Relaxed structures from a DFT study of interstitial H near the interface of amorphous HfO2 on amorphous InGaZn4O7

They can include metastable forms and reference structures, such as a clean host or a free molecule. Learned potentials proposed many of the starting structures, and made any amorphous part.

A periodic cell (Ga11HHf40In11O157Zn44, charge -1), relaxed in HSE06:
264
Lattice="11 0 0 0 11 0 0 0 26.5684" pbc="T T T"
H 4.129 5.088 0.046
O 4.45 8.494 0.01
O 10.81 7.126 0.572
O 2.647 6.66 0.725
In 1.58 2.54 0.79
O 6.802 8.988 0.904
O 9.741 9.563 0.903
Zn 0.181 10.857 1.014
Zn 7.366 7.121 1.101
O 6.245 5.587 1.342
Zn 2.852 8.484 1.302
Zn 5.933 1.781 1.412
O 1.287 4.466 1.437
O 1.871 10.056 1.523
In 7.998 10.543 1.544
O 5.182 10.957 1.522
Zn 4.345 5.971 1.771
O 10.926 1.638 1.99
Zn 3.36 0.103 2.183
Zn 10.168 7.995 2.208
O 7.864 1.461 2.255
O 2.679 1.916 2.451
Zn 5.594 9.176 2.485
O 5.453 3.211 2.604
Ga 9.353 2.385 2.729
O 8.93 4.139 2.697
Zn 6.942 4.399 2.688
O 4.29 7.831 2.717
O 8.447 7.28 2.817
Zn 1.509 5.196 3.173
O 3.488 5.47 3.559
O 7.087 9.986 3.577
Zn 1.026 1.875 3.689
In 3.776 3.256 3.723
O 0.14 6.483 3.693
O 10.318 9.16 3.95
O 4.011 10.564 4.023
In 9.058 5.713 4.122
Zn 5.799 0.237 4.397
O 1.765 3.552 4.425
Ga 3.773 7.164 4.381
Zn 8.226 8.665 4.417
O 9.991 1.875 4.474
O 7.105 4.876 4.632
O 2.253 8.321 4.619
Zn 10.167 10.943 4.708
Ga 0.458 7.92 4.795
O 1.311 0.315 5.092
O 5.013 2.084 5.052
Ga 2.758 10.029 5.184
Zn 6.368 3.37 5.493
O 5.075 7.424 5.633
O 8.27 7.199 5.688
Zn 1.003 4.641 5.911
O 10.01 4.937 5.865
Zn 9.555 3.037 6.072
Zn 6.519 6.151 6.064
O 8.932 10.454 6.121
O 6.032 10.858 6.384
O 2.231 5.983 6.49
O 0.063 7.927 6.582
Ga 1.202 1.331 6.657
O 7.769 2.421 6.744
Zn 4.672 1.294 6.777
Zn 5.358 8.989 6.759
O 0.435 2.95 6.931
O 5.369 4.536 6.906
O 3.36 9.581 6.891
Ga 7.694 0.514 6.953
In 9.459 6.548 7.319
O 2.859 1.163 7.441
Zn 10.176 9.554 7.357
Zn 3.689 5.256 7.508
O 0.186 0.235 7.739
Zn 1.887 7.514 7.677
O 7.649 5.515 8.016
In 6.593 3.659 8.43
O 6.339 8.335 8.362
O 5.263 2.019 8.508
Ga 2.672 10.437 8.477
Zn 0.662 3.888 8.713
O 10.694 5.578 8.734
O 7.712 0.25 8.761
O 9.397 8.392 8.761
O 3.527 6.867 8.904
O 1.503 9.033 8.87
O 2.619 4.117 8.962
Zn 3.334 2.329 9.223
Ga 0.271 0.911 9.457
Zn 4.636 8.349 9.486
Zn 5.754 0.533 9.627
In 6.74 6.458 9.615
O 4.207 10.245 9.614
O 10.717 2.581 9.816
In 7.706 9.336 9.811
O 2.064 0.737 9.854
O 5.383 4.882 10.06
In 10.94 8.942 10.294
Zn 8.277 1.335 10.447
O 7.383 3.102 10.406
O 10.135 10.877 10.409
In 3.339 5.487 10.485
Ga 10.279 5.918 10.464
O 8.435 6.115 10.88
O 6.085 7.992 10.868
O 4.091 2.075 11.054
O 0.511 7.127 11.075
O 6.917 10.978 11.104
Zn 5.588 3.328 11.38
O 8.945 8.872 11.496
In 3.342 10.97 11.547
Zn 8.432 4.258 11.622
O 10.429 4.545 11.704
Zn 10.769 2.616 11.777
O 1.604 9.799 11.943
O 2.314 4.601 12.102
O 3.723 6.928 12.064
Zn 2.056 7.946 12.16
O 9.088 1.587 12.315
Zn 9.435 10.609 12.274
Zn 2.753 2.66 12.406
Zn 8.312 7.385 12.539
Ga 5.174 7.956 12.586
O 4.736 9.746 12.593
O 1.026 1.816 12.971
Zn 6.392 10.791 12.963
Zn 0.557 5.442 13.073
O 5.14 4.012 13.18
O 6.562 7.043 13.42
O 3.729 0.937 13.466
O 8.17 4.09 13.54
Zn 3.467 5.08 13.67
Zn 1.055 10.85 13.704
O 6.54 1.626 13.798
O 1.403 7.11 13.773
Ga 8.273 2.264 13.885
O 9.563 6.645 13.859
O 10.213 9.957 13.916
Zn 6.486 5.1 13.957
O 7.197 9.607 14.309
O 2.942 3.185 14.402
Zn 10.747 8.096 14.357
O 10.922 4.24 14.614
Zn 4.082 10.266 14.616
Hf 4.802 2.245 14.696
O 4.536 8.203 14.712
O 2.195 9.721 14.89
Hf 1.122 2.666 14.989
O 9.322 1.529 15.202
Hf 9.26 5.232 15.309
Hf 2.595 7.715 15.408
Hf 8.776 10.3 15.435
O 3.087 5.753 15.474
Hf 6.537 7.859 15.535
O 0.975 0.834 15.611
O 7.255 5.893 15.595
O 4.77 0.694 16.024
O 5.066 3.772 16.06
O 8.494 8.332 16.123
O 8.159 3.744 16.201
O 0.664 7.93 16.154
O 7.548 0.458 16.566
O 10.272 9.964 16.712
O 1.816 3.3 16.799
Hf 1.326 10.244 16.886
O 5.395 6.59 17.009
O 5.892 9.115 17.022
O 9.787 5.998 17.06
Hf 8.723 2.082 17.234
Hf 3.35 4.646 17.173
O 2.939 8.77 17.159
Hf 6.589 4.732 17.363
Hf 10.164 7.963 17.523
Hf 5.841 0.087 17.678
O 10.227 3.502 18.041
O 1.92 0.683 18.098
Hf 4.495 7.941 18.181
O 10.134 1.026 18.31
O 7.236 2.888 18.327
O 2.976 6.261 18.371
Hf 0.882 2.295 18.504
O 4.882 4.308 18.503
O 7.686 5.838 18.716
O 0.488 9.243 18.668
O 8.79 8.663 18.931
O 7.469 0.311 19.023
O 4.711 9.905 18.976
O 5.085 1.512 19.195
O 2.297 3.833 19.166
Hf 9.563 5.114 19.164
O 0.166 6.651 19.179
Hf 9.305 10.621 19.599
O 5.609 7.447 19.843
Hf 4.177 3.269 20.092
Hf 1.781 5.664 20.105
Hf 7.187 2.033 20.319
Hf 7.652 7.691 20.287
O 8.633 3.649 20.38
O 0.588 2.037 20.5
Hf 1.126 8.888 20.492
Hf 4.367 0.018 20.57
O 2.41 10.398 20.644
O 2.683 7.543 20.735
O 10.905 4.666 20.759
O 8.95 1.154 20.861
O 8.943 6.398 20.94
O 10.85 10.396 21.041
O 3.334 1.727 21.145
O 5.872 3.432 21.117
O 3.453 4.889 21.248
O 8.343 9.545 21.271
O 6.15 0.567 21.426
Hf 9.976 2.774 21.579
Hf 4.689 7.415 21.705
Hf 1.579 0.848 21.866
O 4.718 9.473 21.9
O 10.976 7.924 22.016
O 6.715 8.03 22.143
O 1.353 5.848 22.353
O 5.8 5.9 22.489
Hf 10.169 5.919 22.485
O 7.821 2.591 22.681
Hf 6.641 10.073 22.684
O 1.62 3.047 22.875
Hf 9.939 9.912 22.879
O 10.826 1.127 22.994
Hf 6.49 4.113 22.997
O 1.491 9.659 22.971
O 10.262 3.947 23.228
Hf 2.797 4.522 23.17
O 3.6 7.205 23.408
O 8.282 5.513 23.469
Hf 1.567 7.633 23.457
O 8.309 10.939 23.537
O 4.565 3.506 23.63
O 2.542 0.84 23.692
O 8.913 8.305 23.74
Hf 7.145 7.149 24.065
O 5.725 0.629 24.187
Hf 0.405 2.486 24.539
O 10.943 6.766 24.497
O 6.213 9.007 24.464
Hf 7.688 1.53 24.645
Hf 4.086 1.826 24.825
O 2.316 5.653 24.835
O 10.763 9.774 24.801
Zn 9.047 4.175 24.922
Hf 1.852 10.405 24.941
O 7.095 3.599 24.989
O 5.694 6.199 25.097
O 9.468 2.111 25.158
O 2.164 8.41 25.239
O 2.356 2.92 25.439
Hf 3.883 6.927 25.525
Hf 9.846 8.166 25.643
O 10.897 4.124 25.757
O 3.666 10.981 25.774
O 8.186 7.103 25.887
O 0.86 0.919 26.008
Hf 5.558 10.137 26.049
O 7.264 0.379 26.29
Zn 5.718 4.433 26.276
O 5.095 2.483 26.37
Hf 0.979 5.694 26.421

A periodic cell (Ga11HHf40In11O157Zn44, charge -1), relaxed in HSE06:
264
Lattice="11 0 0 0 11 0 0 0 26.5684" pbc="T T T"
O 4.518 8.603 0.112
O 7.503 8.903 0.098
O 10.849 7.261 0.526
O 2.92 6.524 0.556
In 1.616 2.641 0.756
Zn 0.116 10.969 1.038
Zn 7.264 7.069 1.104
O 9.762 9.647 1.126
O 1.899 10.097 1.115
Zn 6.053 1.721 1.234
O 6.093 5.432 1.32
Zn 2.759 8.412 1.279
O 1.3 4.573 1.36
O 5.405 10.745 1.473
In 7.856 10.44 1.568
Zn 3.467 0.097 1.837
O 10.996 1.717 1.999
Zn 4.436 6.212 1.962
Zn 10.273 8.001 2.25
O 7.941 1.362 2.305
O 2.759 1.866 2.326
H 6.186 7.745 2.289
O 8.929 4.101 2.649
Ga 9.38 2.351 2.731
O 5.598 2.929 2.659
Zn 6.933 4.284 2.656
Zn 5.324 9.08 2.744
O 8.559 7.211 2.751
O 3.761 7.833 2.895
Zn 1.587 5.187 3.12
Zn 1.1 1.831 3.649
In 3.842 3.188 3.646
O 3.577 5.361 3.599
O 7.086 9.943 3.558
O 0.245 6.515 3.692
O 4.09 10.529 3.839
O 10.311 9.162 4.005
In 9.091 5.661 4.069
Zn 5.86 0.335 4.316
O 1.795 3.524 4.332
Zn 8.195 8.566 4.307
O 10.017 1.868 4.484
O 7.114 4.83 4.575
Ga 3.514 7.009 4.652
Zn 10.097 10.953 4.693
Ga 0.427 7.943 4.851
O 2.19 8.413 4.916
O 1.433 0.389 5.057
O 4.981 2.072 5.094
Ga 2.868 10.112 5.114
Zn 6.363 3.35 5.494
O 8.251 7.152 5.643
O 5.046 7.45 5.597
Zn 1.072 4.642 5.806
O 10.067 4.947 5.813
Zn 6.477 6.16 5.91
Zn 9.595 3.049 6.057
O 2.417 6.037 6.232
O 8.987 10.475 6.18
O 6.122 10.881 6.304
Ga 1.244 1.373 6.627
O 0.046 7.847 6.641
O 7.809 2.447 6.745
Zn 5.448 9.015 6.703
Zn 4.682 1.193 6.794
O 3.558 9.846 6.836
O 0.492 3.009 6.889
O 5.44 4.589 6.891
Ga 7.737 0.539 6.962
In 9.443 6.52 7.3
Zn 10.223 9.559 7.38
O 2.864 1.276 7.491
Zn 3.75 5.28 7.496
Zn 1.88 7.509 7.622
O 0.22 0.281 7.707
O 7.747 5.464 8.089
O 6.368 8.334 8.331
In 6.643 3.653 8.412
O 5.302 2.026 8.491
Ga 2.715 10.494 8.452
Zn 0.682 3.9 8.684
O 10.752 5.605 8.712
O 7.713 0.272 8.772
O 3.49 6.888 8.819
O 9.416 8.406 8.773
O 1.533 9.081 8.775
O 2.647 4.174 8.905
Zn 3.365 2.375 9.202
Ga 0.3 0.925 9.437
Zn 4.654 8.349 9.421
Zn 5.762 0.55 9.639
In 6.781 6.46 9.605
O 4.228 10.247 9.613
O 10.761 2.601 9.8
In 7.729 9.348 9.806
O 2.082 0.735 9.869
O 5.38 4.917 10.039
In 10.986 8.964 10.268
O 7.389 3.124 10.422
Ga 10.306 5.934 10.443
O 10.162 10.888 10.387
Zn 8.266 1.349 10.464
In 3.336 5.52 10.46
O 6.102 8.004 10.828
O 8.469 6.133 10.89
O 4.097 2.101 11.034
O 0.551 7.144 11.031
O 6.923 10.982 11.114
Zn 5.586 3.363 11.362
O 8.962 8.886 11.497
In 3.35 10.966 11.535
Zn 8.455 4.279 11.629
O 10.456 4.561 11.693
Zn 10.788 2.625 11.761
O 1.598 9.804 11.931
O 3.726 6.982 11.978
O 2.344 4.609 12.099
Zn 2.055 7.955 12.166
O 9.108 1.594 12.31
Zn 9.466 10.616 12.259
Zn 2.76 2.654 12.4
Zn 8.331 7.401 12.544
Ga 5.195 7.955 12.534
O 4.741 9.738 12.598
O 1.03 1.82 12.971
Zn 6.399 10.783 12.97
Zn 0.566 5.432 13.084
O 5.149 4.006 13.182
O 3.745 0.93 13.448
O 6.56 7.045 13.402
O 8.183 4.091 13.546
Zn 3.471 5.032 13.693
Zn 1.055 10.845 13.703
O 6.556 1.615 13.812
O 1.404 7.103 13.768
Ga 8.285 2.263 13.882
Zn 6.493 5.103 13.948
O 9.562 6.647 13.876
O 10.209 9.957 13.916
O 7.183 9.598 14.326
O 2.943 3.158 14.411
Zn 10.751 8.099 14.365
O 10.921 4.239 14.625
Zn 4.081 10.245 14.607
Hf 4.811 2.222 14.7
O 4.528 8.187 14.731
O 2.191 9.701 14.883
Hf 1.116 2.655 14.997
O 9.317 1.524 15.211
Hf 9.256 5.232 15.322
Hf 2.592 7.695 15.414
Hf 8.767 10.294 15.44
O 3.078 5.729 15.471
Hf 6.516 7.852 15.544
O 0.984 0.818 15.608
O 7.244 5.889 15.595
O 4.773 0.672 16.026
O 5.064 3.752 16.061
O 8.482 8.327 16.138
O 8.155 3.744 16.219
O 0.658 7.908 16.164
O 7.549 0.439 16.595
O 10.28 9.949 16.691
O 1.803 3.271 16.811
Hf 1.326 10.229 16.885
O 5.38 6.571 17.021
O 9.779 5.992 17.083
O 5.885 9.093 17.051
Hf 8.719 2.074 17.245
Hf 3.338 4.612 17.172
O 2.921 8.752 17.163
Hf 6.57 4.714 17.37
Hf 10.145 7.967 17.524
Hf 5.831 0.063 17.699
O 1.914 0.656 18.116
O 10.224 3.478 18.056
Hf 4.467 7.917 18.198
O 10.112 0.997 18.328
O 7.225 2.863 18.338
O 2.956 6.226 18.352
Hf 0.868 2.261 18.534
O 4.861 4.272 18.509
O 7.666 5.822 18.727
O 0.457 9.261 18.681
O 8.782 8.66 18.944
O 4.659 9.896 18.977
O 7.437 0.278 19.062
O 5.06 1.495 19.223
O 2.284 3.803 19.178
Hf 9.552 5.102 19.174
O 0.165 6.666 19.209
Hf 9.29 10.609 19.645
O 5.58 7.402 19.848
Hf 4.14 3.239 20.105
Hf 1.776 5.657 20.102
Hf 7.168 2.011 20.339
Hf 7.633 7.651 20.269
O 8.626 3.636 20.395
O 0.579 1.973 20.521
Hf 1.069 8.858 20.492
Hf 4.333 0.001 20.587
O 2.667 7.538 20.664
O 10.91 4.633 20.755
O 2.377 10.337 20.775
O 8.934 1.151 20.877
O 8.966 6.39 20.899
O 5.864 3.462 21.088
O 10.806 10.36 21.107
O 3.303 1.699 21.187
O 3.425 4.865 21.269
O 8.299 9.514 21.301
O 6.13 0.539 21.454
Hf 9.989 2.76 21.581
Hf 4.642 7.408 21.711
O 4.762 9.441 21.837
Hf 1.541 0.813 21.972
O 6.718 7.911 22.127
O 10.899 7.942 22.07
O 1.338 5.874 22.341
Hf 10.151 5.88 22.48
Hf 6.662 9.991 22.643
O 7.761 2.548 22.671
O 5.605 5.906 22.713
O 1.534 3.018 22.855
O 10.755 1.137 23.044
Hf 6.465 4.099 22.96
Hf 9.949 9.873 23.009
O 10.176 3.956 23.243
Hf 2.745 4.478 23.185
O 1.27 9.729 23.159
O 8.158 5.522 23.306
O 3.495 7.485 23.366
Hf 1.439 7.647 23.528
O 4.536 3.454 23.589
O 8.266 10.911 23.588
O 2.534 0.781 23.786
O 8.701 8.348 23.927
Hf 7.05 7.056 24.11
O 5.693 0.609 24.244
O 5.934 8.87 24.358
O 10.857 6.726 24.467
Hf 7.731 1.59 24.608
Hf 0.272 2.581 24.565
Hf 4.047 1.833 24.817
O 2.363 5.763 24.754
O 7.104 3.635 24.954
O 10.628 9.723 24.999
Zn 8.937 4.643 25.156
Hf 1.784 10.433 25.155
O 9.442 2.119 25.263
O 2.304 3.038 25.349
O 5.559 6.142 25.282
O 2.096 8.42 25.332
Hf 3.896 7.217 25.413
O 10.835 4.255 25.755
O 8.27 6.514 25.849
O 3.699 0.057 25.886
Hf 9.469 8.292 25.889
Hf 5.63 10.173 25.931
O 0.822 1.041 26.031
Zn 5.789 4.388 26.256
Hf 0.986 5.806 26.321
O 7.155 0.591 26.355
O 4.93 2.636 26.414

A periodic cell (Ga11HHf40In11O157Zn44, net moment 1 μB), relaxed in HSE06:
264
Lattice="11 0 0 0 11 0 0 0 26.5684" pbc="T T T"
O 4.391 8.622 0.098
O 10.943 7.106 0.531
O 2.935 6.498 0.638
In 1.447 2.521 0.857
O 6.777 8.957 0.873
O 9.727 9.479 0.867
Zn 0.153 10.79 1.048
Zn 7.339 7.084 1.087
Zn 6.16 1.637 1.207
O 6.124 5.527 1.305
O 1.281 4.487 1.449
Zn 2.854 8.402 1.426
O 1.886 10.015 1.426
O 5.166 10.961 1.496
H 4.889 3.306 1.556
In 8.016 10.438 1.606
O 10.858 1.581 2.015
Zn 4.394 6.089 1.964
Zn 3.337 0.118 2.151
Zn 10.162 7.881 2.179
O 7.827 1.389 2.323
O 5.299 3.175 2.438
O 2.627 1.916 2.485
Zn 5.526 9.14 2.473
O 8.859 4.1 2.667
Zn 6.9 4.385 2.669
Ga 9.303 2.351 2.781
O 8.412 7.213 2.752
O 4.198 7.83 2.869
Zn 1.452 5.182 3.195
O 7.044 9.922 3.549
O 3.468 5.399 3.594
O 0.096 6.513 3.641
Zn 0.971 1.846 3.724
In 3.681 3.227 3.835
O 10.24 9.168 3.9
O 3.97 10.622 4.007
In 9.015 5.696 4.118
Zn 5.787 0.215 4.365
O 1.667 3.56 4.43
O 9.958 1.877 4.504
Zn 8.219 8.69 4.472
O 7.027 4.872 4.558
Ga 3.586 7.032 4.63
O 2.173 8.363 4.564
Zn 10.146 10.936 4.737
Ga 0.389 7.957 4.762
O 5.057 2.126 4.977
O 1.262 0.309 5.087
Ga 2.73 10.037 5.162
Zn 6.421 3.377 5.556
O 8.259 7.169 5.654
O 5.05 7.409 5.671
O 10.027 4.966 5.847
Zn 1.027 4.719 5.919
Zn 9.586 3.061 6.117
Zn 6.501 6.152 6.073
O 8.883 10.378 6.096
O 2.406 6.11 6.226
O 6.008 10.875 6.351
Ga 1.187 1.361 6.644
O 0.079 7.928 6.564
Zn 4.685 1.344 6.734
O 7.79 2.419 6.733
Zn 5.356 8.997 6.742
Ga 7.691 0.506 6.928
O 0.478 3.014 6.928
O 5.362 4.532 6.89
O 3.291 9.496 6.873
In 9.453 6.573 7.323
O 2.865 1.129 7.364
Zn 10.203 9.571 7.366
Zn 3.702 5.314 7.498
Zn 1.996 7.689 7.541
O 0.083 0.328 7.695
O 7.635 5.537 7.986
O 6.342 8.361 8.346
O 5.236 2.041 8.485
In 6.577 3.682 8.45
Ga 2.676 10.477 8.459
O 7.698 0.271 8.738
Zn 0.646 3.903 8.728
O 10.685 5.59 8.732
O 9.395 8.402 8.744
O 3.476 6.914 8.847
O 1.446 9.126 8.818
O 2.615 4.168 8.896
Zn 3.329 2.374 9.204
Ga 0.251 0.939 9.434
Zn 4.637 8.368 9.448
Zn 5.754 0.543 9.585
In 6.748 6.477 9.607
O 4.196 10.265 9.593
O 2.056 0.799 9.804
O 10.695 2.606 9.82
In 7.706 9.359 9.792
O 5.353 4.922 10.041
In 10.931 8.954 10.276
Zn 8.262 1.374 10.427
O 7.366 3.14 10.424
O 10.129 10.891 10.385
In 3.304 5.531 10.453
Ga 10.282 5.941 10.463
O 6.062 8.011 10.848
O 8.435 6.14 10.883
O 4.068 2.113 11.046
O 6.91 0.005 11.083
O 0.522 7.152 11.072
Zn 5.568 3.368 11.371
In 3.347 0.01 11.524
O 8.934 8.887 11.484
Zn 8.43 4.29 11.638
O 10.427 4.579 11.719
Zn 10.769 2.646 11.773
O 1.616 9.846 11.938
O 2.303 4.631 12.088
O 3.711 6.935 12.074
Zn 2.057 7.989 12.158
Zn 9.425 10.637 12.233
O 9.087 1.618 12.296
Zn 2.749 2.7 12.403
Zn 8.304 7.406 12.538
Ga 5.172 7.974 12.546
O 4.717 9.759 12.592
Zn 6.378 10.808 12.931
O 1.025 1.865 12.986
Zn 0.571 5.473 13.068
O 5.151 4.034 13.181
O 6.538 7.061 13.421
O 3.733 0.966 13.463
O 8.19 4.127 13.572
Zn 3.492 5.139 13.623
Zn 1.053 10.892 13.686
O 6.546 1.637 13.789
O 1.392 7.156 13.773
Ga 8.271 2.295 13.854
O 9.544 6.69 13.889
O 10.205 10.004 13.88
Zn 6.497 5.116 13.971
Zn 10.744 8.151 14.321
O 7.162 9.621 14.293
O 2.962 3.228 14.412
O 10.939 4.3 14.648
Zn 4.077 10.287 14.603
Hf 4.813 2.258 14.679
O 4.51 8.236 14.747
O 2.182 9.763 14.905
Hf 1.141 2.721 14.986
O 9.294 1.557 15.189
Hf 9.281 5.284 15.343
O 3.103 5.787 15.445
Hf 2.573 7.744 15.414
Hf 8.741 10.359 15.372
Hf 6.506 7.875 15.516
O 0.965 0.894 15.614
O 7.266 5.924 15.613
O 4.776 0.718 16.028
O 5.113 3.796 16.047
O 8.47 8.376 16.109
O 0.638 7.977 16.154
O 8.197 3.798 16.252
O 7.541 0.483 16.564
O 10.24 10.028 16.626
O 1.838 3.335 16.817
Hf 1.299 10.296 16.859
O 5.386 6.579 17.019
O 5.876 9.118 17.014
Hf 3.394 4.651 17.114
O 9.814 6.049 17.137
Hf 8.735 2.095 17.223
O 2.89 8.776 17.198
Hf 6.594 4.737 17.37
Hf 10.084 8.061 17.449
Hf 5.848 0.083 17.666
O 1.941 0.705 18.085
O 10.256 3.525 18.06
Hf 4.473 7.943 18.175
O 10.144 1.052 18.307
O 7.246 2.874 18.336
O 2.98 6.23 18.326
Hf 0.914 2.312 18.51
O 4.887 4.272 18.502
O 0.315 9.405 18.64
O 7.682 5.843 18.766
O 8.749 8.669 18.92
O 7.487 0.286 19.024
O 4.731 9.889 18.969
O 5.095 1.491 19.221
O 2.322 3.795 19.224
Hf 9.563 5.103 19.187
O 0.313 6.864 19.346
Hf 9.358 10.612 19.564
O 5.618 7.415 19.823
Hf 4.184 3.226 20.079
Hf 1.855 5.68 20.075
Hf 7.655 7.641 20.25
Hf 7.206 1.982 20.313
O 8.651 3.631 20.382
Hf 1.063 8.767 20.356
O 0.638 1.99 20.518
O 2.748 7.57 20.635
O 2.401 10.303 20.588
Hf 4.36 10.966 20.565
O 10.95 4.667 20.72
O 8.981 1.12 20.852
O 8.996 6.394 20.928
O 10.874 10.336 21.047
O 5.893 3.405 21.112
O 3.337 1.662 21.186
O 3.574 4.995 21.192
O 8.345 9.51 21.29
O 6.162 0.512 21.445
Hf 10.024 2.731 21.555
Hf 4.685 7.366 21.659
Hf 1.591 0.716 21.848
O 4.74 9.424 21.88
O 6.723 7.938 22.123
O 10.96 7.991 22.058
O 1.4 5.938 22.31
Hf 10.232 5.885 22.452
Hf 6.651 9.985 22.649
O 7.845 2.52 22.677
O 5.724 5.872 22.659
Hf 9.908 9.854 22.845
O 10.849 1.153 22.947
O 1.735 3.252 22.968
Hf 6.53 4.059 22.96
O 1.605 9.746 23.023
Hf 2.95 4.679 23.132
O 10.298 3.939 23.181
O 8.263 5.47 23.429
O 3.56 7.292 23.356
Hf 1.535 7.72 23.446
O 8.286 10.86 23.569
O 4.614 3.489 23.659
O 2.387 1.001 23.799
O 8.842 8.255 23.768
Hf 7.116 7.074 24.076
O 5.726 0.674 24.311
Hf 0.533 2.475 24.491
O 10.966 6.722 24.461
O 6.099 8.921 24.461
Hf 7.765 1.501 24.606
O 10.773 9.667 24.746
Hf 4.049 1.896 24.885
Zn 9.129 4.141 24.875
O 2.462 5.672 24.851
O 7.16 3.559 24.961
Hf 1.838 10.442 25.017
O 9.535 2.112 25.1
O 5.598 6.164 25.248
O 2.14 8.417 25.267
Hf 3.883 7.166 25.458
O 2.38 2.915 25.611
Hf 9.85 8.085 25.631
O 10.972 4.116 25.719
O 3.668 0.034 25.766
O 8.191 6.978 25.892
O 0.801 0.894 26.037
Hf 5.564 10.173 26.039
Zn 5.915 4.458 26.182
O 7.272 0.445 26.368
Hf 1.084 5.641 26.383
O 5.043 2.699 26.487
